Relaxed structures from a DFT study of N(CH3)2 adsorbed on Ir(111) precovered with 9.7 F per nm²

They can include metastable forms and reference structures, such as a clean host or a free molecule. Learned potentials proposed many of the starting structures, and made any amorphous part.

A slab (C2F10H6Ir96N), relaxed in rev-vdW-DF2 with the first 64 atoms held:
115
Lattice="10.9144 0 0 -5.4572 9.4522 0 0 0 27.5" pbc="T T F"
Ir 1.364 0.788 6
Ir 4.093 0.788 6
Ir 6.822 0.788 6
Ir 9.55 0.788 6
Ir 0 3.151 6
Ir 2.729 3.151 6
Ir 5.457 3.151 6
Ir 8.186 3.151 6
Ir -1.364 5.514 6
Ir 1.364 5.514 6
Ir 4.093 5.514 6
Ir 6.822 5.514 6
Ir -2.729 7.877 6
Ir 0 7.877 6
Ir 2.729 7.877 6
Ir 5.457 7.877 6
Ir 0 0 8.228
Ir 2.729 0 8.228
Ir 5.457 0 8.228
Ir 8.186 0 8.228
Ir -1.364 2.363 8.228
Ir 1.364 2.363 8.228
Ir 4.093 2.363 8.228
Ir 6.822 2.363 8.228
Ir -2.729 4.726 8.228
Ir 0 4.726 8.228
Ir 2.729 4.726 8.228
Ir 5.457 4.726 8.228
Ir -4.093 7.089 8.228
Ir -1.364 7.089 8.228
Ir 1.364 7.089 8.228
Ir 4.093 7.089 8.228
Ir 0 1.575 10.456
Ir 2.729 1.575 10.456
Ir 5.457 1.575 10.456
Ir 8.186 1.575 10.456
Ir -1.364 3.938 10.456
Ir 1.364 3.938 10.456
Ir 4.093 3.938 10.456
Ir 6.822 3.938 10.456
Ir -2.729 6.301 10.456
Ir 0 6.301 10.456
Ir 2.729 6.301 10.456
Ir 5.457 6.301 10.456
Ir -4.093 8.665 10.456
Ir -1.364 8.665 10.456
Ir 1.364 8.665 10.456
Ir 4.093 8.665 10.456
Ir 1.364 0.788 12.684
Ir 4.093 0.788 12.684
Ir 6.822 0.788 12.684
Ir 9.55 0.788 12.684
Ir 0 3.151 12.684
Ir 2.729 3.151 12.684
Ir 5.457 3.151 12.684
Ir 8.186 3.151 12.684
Ir -1.364 5.514 12.684
Ir 1.364 5.514 12.684
Ir 4.093 5.514 12.684
Ir 6.822 5.514 12.684
Ir -2.729 7.877 12.684
Ir 0 7.877 12.684
Ir 2.729 7.877 12.684
Ir 5.457 7.877 12.684
Ir 2.744 0.001 14.949
Ir 4.105 2.336 14.89
Ir 6.826 2.337 14.919
Ir 1.373 2.364 14.855
Ir 9.537 2.37 14.92
Ir -2.7 4.742 14.921
Ir 0.009 4.73 14.949
Ir 2.72 4.739 14.891
Ir 5.463 4.723 14.86
Ir -4.058 7.101 14.923
Ir 4.078 7.099 14.918
Ir 5.463 9.429 14.924
Ir -1.349 7.091 14.979
Ir 1.363 7.085 14.966
Ir 0.003 9.443 14.966
Ir 2.731 9.447 14.957
Ir -0.011 1.569 17.028
Ir 4.152 3.96 17.02
Ir 6.794 3.961 17.036
Ir 5.473 6.257 17.038
Ir 2.693 1.622 17.12
Ir 5.445 1.612 17.11
Ir 8.187 1.598 17.094
Ir -1.357 3.928 17.095
Ir 1.399 3.876 17.123
Ir -2.751 6.279 17.115
Ir 0.032 6.267 17.123
Ir 2.768 6.259 17.103
Ir 4.12 8.642 17.098
Ir -4.089 8.666 17.099
Ir -1.37 8.693 17.121
Ir 1.372 8.661 17.113
N 2.017 2.728 18.803
H 0.115 1.632 19.006
F 8.219 1.611 19.01
F 5.427 1.691 19.041
F -1.346 3.907 19.023
F -2.809 6.241 19.029
F 0.04 6.245 19.029
F 2.822 6.199 19.035
F -4.095 8.686 19.026
F -1.382 8.704 19.027
F 1.381 8.661 19.008
F 4.152 8.665 19.012
H 3.856 3.781 19.164
C 0.95 2.118 19.61
C 3.013 3.302 19.721
H 1.353 1.291 20.215
H 0.436 2.884 20.21
H 3.456 2.505 20.338
H 2.549 4.093 20.331

A slab (C2F10H6Ir96N), relaxed in rev-vdW-DF2 with the first 64 atoms held:
115
Lattice="10.9144 0 0 -5.4572 9.4522 0 0 0 27.5" pbc="T T F"
Ir 1.364 0.788 6
Ir 4.093 0.788 6
Ir 6.822 0.788 6
Ir 9.55 0.788 6
Ir 0 3.151 6
Ir 2.729 3.151 6
Ir 5.457 3.151 6
Ir 8.186 3.151 6
Ir -1.364 5.514 6
Ir 1.364 5.514 6
Ir 4.093 5.514 6
Ir 6.822 5.514 6
Ir -2.729 7.877 6
Ir 0 7.877 6
Ir 2.729 7.877 6
Ir 5.457 7.877 6
Ir 0 0 8.228
Ir 2.729 0 8.228
Ir 5.457 0 8.228
Ir 8.186 0 8.228
Ir -1.364 2.363 8.228
Ir 1.364 2.363 8.228
Ir 4.093 2.363 8.228
Ir 6.822 2.363 8.228
Ir -2.729 4.726 8.228
Ir 0 4.726 8.228
Ir 2.729 4.726 8.228
Ir 5.457 4.726 8.228
Ir -4.093 7.089 8.228
Ir -1.364 7.089 8.228
Ir 1.364 7.089 8.228
Ir 4.093 7.089 8.228
Ir 0 1.575 10.456
Ir 2.729 1.575 10.456
Ir 5.457 1.575 10.456
Ir 8.186 1.575 10.456
Ir -1.364 3.938 10.456
Ir 1.364 3.938 10.456
Ir 4.093 3.938 10.456
Ir 6.822 3.938 10.456
Ir -2.729 6.301 10.456
Ir 0 6.301 10.456
Ir 2.729 6.301 10.456
Ir 5.457 6.301 10.456
Ir -4.093 8.665 10.456
Ir -1.364 8.665 10.456
Ir 1.364 8.665 10.456
Ir 4.093 8.665 10.456
Ir 1.364 0.788 12.684
Ir 4.093 0.788 12.684
Ir 6.822 0.788 12.684
Ir 9.55 0.788 12.684
Ir 0 3.151 12.684
Ir 2.729 3.151 12.684
Ir 5.457 3.151 12.684
Ir 8.186 3.151 12.684
Ir -1.364 5.514 12.684
Ir 1.364 5.514 12.684
Ir 4.093 5.514 12.684
Ir 6.822 5.514 12.684
Ir -2.729 7.877 12.684
Ir 0 7.877 12.684
Ir 2.729 7.877 12.684
Ir 5.457 7.877 12.684
Ir 1.372 2.333 14.925
Ir -0.011 4.714 14.88
Ir 2.741 4.725 14.854
Ir 5.473 4.705 14.892
Ir 8.187 4.701 14.916
Ir -4.09 7.103 14.891
Ir -1.351 7.113 14.887
Ir 1.389 7.1 14.915
Ir 4.092 7.104 14.894
Ir 0.005 0 14.959
Ir 2.747 0.004 14.958
Ir 5.471 0.003 14.972
Ir 8.192 0.001 14.964
Ir 9.554 2.348 14.958
Ir 4.105 2.359 14.951
Ir 6.825 2.352 14.962
Ir 1.34 3.954 17.021
Ir -2.704 6.292 17.029
Ir 0.014 6.277 17.027
Ir 5.508 6.299 17.019
Ir 0.02 1.577 17.109
Ir 2.739 1.595 17.104
Ir 5.452 1.598 17.118
Ir 8.192 1.573 17.113
Ir -1.347 3.973 17.1
Ir 4.05 3.987 17.125
Ir 6.816 3.967 17.107
Ir 2.734 6.236 17.133
Ir -4.071 8.624 17.107
Ir -1.347 8.618 17.113
Ir 1.387 8.604 17.121
Ir 4.107 8.62 17.105
N 3.414 5.12 18.809
F 0.045 1.615 19.015
F 2.74 1.628 19.025
F 5.444 1.604 19.025
F 8.2 1.575 19.009
F 6.807 4.047 19.039
F -1.251 4.087 19.031
F -4.077 8.506 19.026
F -1.348 8.528 19.026
F 1.381 8.523 19.039
F 4.112 8.576 19.025
H 1.543 4.046 19.105
H 5.277 6.204 19.075
C 2.381 4.529 19.681
C 4.447 5.721 19.665
H 2.816 3.725 20.295
H 4.931 4.943 20.275
H 1.921 5.314 20.301
H 4.017 6.532 20.272

A slab (C2F10H6Ir96N), relaxed in rev-vdW-DF2 with the first 64 atoms held:
115
Lattice="10.9144 0 0 -5.4572 9.4522 0 0 0 27.5" pbc="T T F"
Ir 1.364 0.788 6
Ir 4.093 0.788 6
Ir 6.822 0.788 6
Ir 9.55 0.788 6
Ir 0 3.151 6
Ir 2.729 3.151 6
Ir 5.457 3.151 6
Ir 8.186 3.151 6
Ir -1.364 5.514 6
Ir 1.364 5.514 6
Ir 4.093 5.514 6
Ir 6.822 5.514 6
Ir -2.729 7.877 6
Ir 0 7.877 6
Ir 2.729 7.877 6
Ir 5.457 7.877 6
Ir 0 0 8.228
Ir 2.729 0 8.228
Ir 5.457 0 8.228
Ir 8.186 0 8.228
Ir -1.364 2.363 8.228
Ir 1.364 2.363 8.228
Ir 4.093 2.363 8.228
Ir 6.822 2.363 8.228
Ir -2.729 4.726 8.228
Ir 0 4.726 8.228
Ir 2.729 4.726 8.228
Ir 5.457 4.726 8.228
Ir -4.093 7.089 8.228
Ir -1.364 7.089 8.228
Ir 1.364 7.089 8.228
Ir 4.093 7.089 8.228
Ir 0 1.575 10.456
Ir 2.729 1.575 10.456
Ir 5.457 1.575 10.456
Ir 8.186 1.575 10.456
Ir -1.364 3.938 10.456
Ir 1.364 3.938 10.456
Ir 4.093 3.938 10.456
Ir 6.822 3.938 10.456
Ir -2.729 6.301 10.456
Ir 0 6.301 10.456
Ir 2.729 6.301 10.456
Ir 5.457 6.301 10.456
Ir -4.093 8.665 10.456
Ir -1.364 8.665 10.456
Ir 1.364 8.665 10.456
Ir 4.093 8.665 10.456
Ir 1.364 0.788 12.684
Ir 4.093 0.788 12.684
Ir 6.822 0.788 12.684
Ir 9.55 0.788 12.684
Ir 0 3.151 12.684
Ir 2.729 3.151 12.684
Ir 5.457 3.151 12.684
Ir 8.186 3.151 12.684
Ir -1.364 5.514 12.684
Ir 1.364 5.514 12.684
Ir 4.093 5.514 12.684
Ir 6.822 5.514 12.684
Ir -2.729 7.877 12.684
Ir 0 7.877 12.684
Ir 2.729 7.877 12.684
Ir 5.457 7.877 12.684
Ir 2.744 0.014 14.926
Ir 8.209 0.001 14.889
Ir 10.907 0.008 14.927
Ir 4.095 2.362 14.949
Ir 6.825 2.357 14.856
Ir 9.553 2.356 14.947
Ir -2.705 4.727 14.922
Ir 0.007 4.692 14.927
Ir 5.441 4.729 14.923
Ir -1.376 7.096 14.915
Ir 1.383 7.078 14.895
Ir 6.819 7.071 14.922
Ir -0.006 9.45 14.89
Ir 1.373 2.353 14.97
Ir 2.729 4.714 14.956
Ir 4.099 7.087 14.951
Ir 6.825 3.95 17.032
Ir 0.006 6.313 17.035
Ir 1.357 8.628 17.021
Ir -4.087 8.661 17.041
Ir -0.013 1.549 17.115
Ir 2.763 1.546 17.118
Ir 5.527 1.574 17.128
Ir 8.131 1.584 17.12
Ir -1.372 3.933 17.101
Ir 1.359 3.948 17.11
Ir 4.118 3.921 17.101
Ir -2.713 6.309 17.097
Ir 2.705 6.314 17.103
Ir 5.471 6.304 17.102
Ir -1.341 8.656 17.1
Ir 4.091 8.677 17.102
N 6.838 1.579 18.803
F -0.016 1.539 19.029
F 2.77 1.522 19.032
F -1.394 3.93 19.029
F 4.147 3.912 19.023
F 1.346 3.967 19.013
F -2.716 6.29 19.021
F 5.5 6.292 19.018
F 2.61 6.38 19.022
F -1.262 8.639 19.041
F 4.058 8.697 19.03
H 6.821 3.754 19.05
H 1.415 8.886 19.101
C 6.833 2.787 19.643
C 6.849 0.399 19.68
H 7.754 2.839 20.243
H 5.931 0.369 20.285
H 7.764 0.393 20.293
H 5.919 2.825 20.255

A slab (C2F10H6Ir96N), relaxed in rev-vdW-DF2 with the first 64 atoms held:
115
Lattice="10.9144 0 0 -5.4572 9.4522 0 0 0 27.5" pbc="T T F"
Ir 1.364 0.788 6
Ir 4.093 0.788 6
Ir 6.822 0.788 6
Ir 9.55 0.788 6
Ir 0 3.151 6
Ir 2.729 3.151 6
Ir 5.457 3.151 6
Ir 8.186 3.151 6
Ir -1.364 5.514 6
Ir 1.364 5.514 6
Ir 4.093 5.514 6
Ir 6.822 5.514 6
Ir -2.729 7.877 6
Ir 0 7.877 6
Ir 2.729 7.877 6
Ir 5.457 7.877 6
Ir 0 0 8.228
Ir 2.729 0 8.228
Ir 5.457 0 8.228
Ir 8.186 0 8.228
Ir -1.364 2.363 8.228
Ir 1.364 2.363 8.228
Ir 4.093 2.363 8.228
Ir 6.822 2.363 8.228
Ir -2.729 4.726 8.228
Ir 0 4.726 8.228
Ir 2.729 4.726 8.228
Ir 5.457 4.726 8.228
Ir -4.093 7.089 8.228
Ir -1.364 7.089 8.228
Ir 1.364 7.089 8.228
Ir 4.093 7.089 8.228
Ir 0 1.575 10.456
Ir 2.729 1.575 10.456
Ir 5.457 1.575 10.456
Ir 8.186 1.575 10.456
Ir -1.364 3.938 10.456
Ir 1.364 3.938 10.456
Ir 4.093 3.938 10.456
Ir 6.822 3.938 10.456
Ir -2.729 6.301 10.456
Ir 0 6.301 10.456
Ir 2.729 6.301 10.456
Ir 5.457 6.301 10.456
Ir -4.093 8.665 10.456
Ir -1.364 8.665 10.456
Ir 1.364 8.665 10.456
Ir 4.093 8.665 10.456
Ir 1.364 0.788 12.684
Ir 4.093 0.788 12.684
Ir 6.822 0.788 12.684
Ir 9.55 0.788 12.684
Ir 0 3.151 12.684
Ir 2.729 3.151 12.684
Ir 5.457 3.151 12.684
Ir 8.186 3.151 12.684
Ir -1.364 5.514 12.684
Ir 1.364 5.514 12.684
Ir 4.093 5.514 12.684
Ir 6.822 5.514 12.684
Ir -2.729 7.877 12.684
Ir 0 7.877 12.684
Ir 2.729 7.877 12.684
Ir 5.457 7.877 12.684
Ir 2.719 0.011 14.92
Ir 5.463 -0.001 14.877
Ir 8.206 0.012 14.92
Ir 4.099 2.337 14.911
Ir 6.824 2.337 14.912
Ir -2.704 4.722 14.922
Ir 2.712 4.722 14.92
Ir 5.462 4.72 14.855
Ir -4.067 7.103 14.919
Ir -1.356 7.067 14.927
Ir 1.367 7.069 14.924
Ir 4.08 7.104 14.915
Ir -1.359 2.365 14.962
Ir 1.369 2.366 14.962
Ir 0.005 4.718 14.965
Ir -5.453 9.451 14.957
Ir 4.139 3.953 17.035
Ir 6.781 3.955 17.034
Ir 5.464 6.254 17.033
Ir -1.33 8.671 17.034
Ir 1.346 8.671 17.034
Ir 0.008 1.567 17.105
Ir 2.776 1.566 17.11
Ir 8.157 1.571 17.112
Ir -1.384 3.941 17.106
Ir 1.399 3.94 17.109
Ir -2.744 6.293 17.111
Ir 0.008 6.339 17.116
Ir 2.762 6.292 17.099
Ir -4.07 8.642 17.098
Ir 4.083 8.639 17.098
Ir 5.467 1.582 17.264
F 0.011 1.565 19.001
F 2.803 1.564 19.045
F 8.136 1.56 19.046
F -1.41 3.937 19.011
F 1.43 3.938 19.014
F -2.781 6.274 19.036
F 2.805 6.275 19.026
F 0.014 6.419 19.037
F -4.052 8.626 19.011
F 4.07 8.625 19.011
N 5.472 1.52 19.18
H -0.883 9.108 19.561
H 0.909 9.112 19.576
H 6.364 3.341 19.731
H 4.566 3.322 19.767
C 5.467 0.251 19.863
C 5.476 2.728 19.982
H 5.458 0.379 20.954
H 5.501 2.484 21.052
